Relaxed structures from a DFT study of a free-standing (100) film of 6 cation layers cut from antipolar orthorhombic (Pbca) ZrO2; indexed on a 10.1 × 5.3 × 5.1 Å cell, with 1 × (3 O replaced by 2 N) on each face per 27 Å² cell

They can include metastable forms, forms that only their symmetry keeps from distorting, and reference structures, such as a clean host or a free molecule. Many lattices were held, and may come from another functional. Learned potentials proposed many of the starting structures, and made any amorphous part.

A film (4 N, 18 O and 12 Zr atoms), relaxed in r2SCAN+rVV10:
34
Lattice="5.0853 0 0 0 5.2627 0 0 0 28.6" pbc="T T F"
O 2.517 3.929 6.999
Zr 3.634 2.874 8.326
Zr 1.4 5.009 8.311
O 0.016 1.36 8.858
O 2.558 1.265 9.041
N 5.066 3.943 9.264
N 2.518 3.954 9.64
Zr 1.193 2.477 10.411
Zr 3.873 0.144 10.469
O 0.723 0.621 11.338
O 3.291 1.979 11.355
O 0.669 3.292 12.184
O 3.258 4.632 12.255
Zr 3.834 2.801 13.131
Zr 1.3 5.087 13.15
O 5.078 1.251 14.062
O 2.54 1.371 14.065
O 2.55 3.876 14.535
O 0.012 3.996 14.538
Zr 3.789 0.161 15.45
Zr 1.256 2.447 15.469
O 1.832 0.615 16.345
O 4.421 1.955 16.416
O 1.799 3.267 17.246
O 4.368 4.626 17.262
Zr 1.218 5.103 18.131
Zr 3.898 2.771 18.189
N 2.572 1.293 18.96
N 0.025 1.304 19.336
O 2.533 3.982 19.559
O 5.075 3.887 19.742
Zr 3.691 0.239 20.289
Zr 1.457 2.374 20.274
O 2.573 1.318 21.601

A film (4 N, 18 O and 12 Zr atoms), relaxed in r2SCAN+rVV10:
34
Lattice="5.0853 0 0 0 5.2627 0 0 0 28.6" pbc="T T F"
O 5.06 3.96 6.984
Zr 3.942 2.882 8.297
Zr 1.092 5.018 8.308
O 2.559 1.269 8.835
O 0.018 1.365 9.03
N 2.522 3.949 9.248
N 5.062 3.94 9.626
Zr 3.736 0.154 10.393
Zr 1.328 2.485 10.455
O 3.263 2.012 11.313
O 0.743 0.656 11.352
O 0.714 3.265 12.245
O 3.204 4.603 12.159
Zr 3.845 2.813 13.121
Zr 1.287 5.092 13.128
O 2.547 1.38 14.037
O 5.067 1.259 14.061
O 2.564 3.893 14.503
O 5.084 4.011 14.535
Zr 1.26 2.453 15.43
Zr 3.79 0.188 15.458
O 1.866 0.647 16.346
O 4.458 1.966 16.435
O 1.88 3.314 17.173
O 4.399 4.643 17.257
Zr 1.238 5.067 18.128
Zr 3.816 2.833 18.182
N 2.533 1.317 18.973
O 5.083 1.296 19.307
N 2.475 3.996 19.598
O 5.022 3.861 19.698
Zr 3.607 0.21 20.296
Zr 1.453 2.42 20.299
O 2.547 1.326 21.616

A film (4 N, 18 O and 12 Zr atoms), relaxed in r2SCAN+rVV10:
34
Lattice="5.0853 0 0 0 5.2627 0 0 0 28.6" pbc="T T F"
O 2.513 3.943 7.015
Zr 3.631 2.887 8.341
Zr 1.396 5.022 8.328
O 0.012 1.374 8.874
O 2.555 1.279 9.058
N 5.062 3.956 9.28
N 2.515 3.967 9.656
Zr 1.19 2.489 10.427
Zr 3.869 0.159 10.485
O 0.719 0.633 11.351
O 3.285 1.991 11.375
O 0.664 3.304 12.2
O 3.255 4.643 12.269
Zr 3.829 2.816 13.151
Zr 1.299 5.095 13.162
O 5.076 1.261 14.074
O 2.536 1.38 14.086
O 2.545 3.891 14.549
O 0.011 4.012 14.555
Zr 3.793 0.191 15.467
Zr 1.251 2.459 15.484
O 1.877 0.639 16.398
O 4.407 1.97 16.427
O 1.808 3.272 17.24
O 4.421 4.623 17.278
Zr 3.882 2.854 18.219
Zr 1.226 5.115 18.16
O 2.568 1.348 18.962
N 0.023 1.358 19.304
N 2.522 4.04 19.548
O 5.053 3.935 19.872
Zr 3.694 0.245 20.316
Zr 1.437 2.482 20.303
O 2.573 1.382 21.585
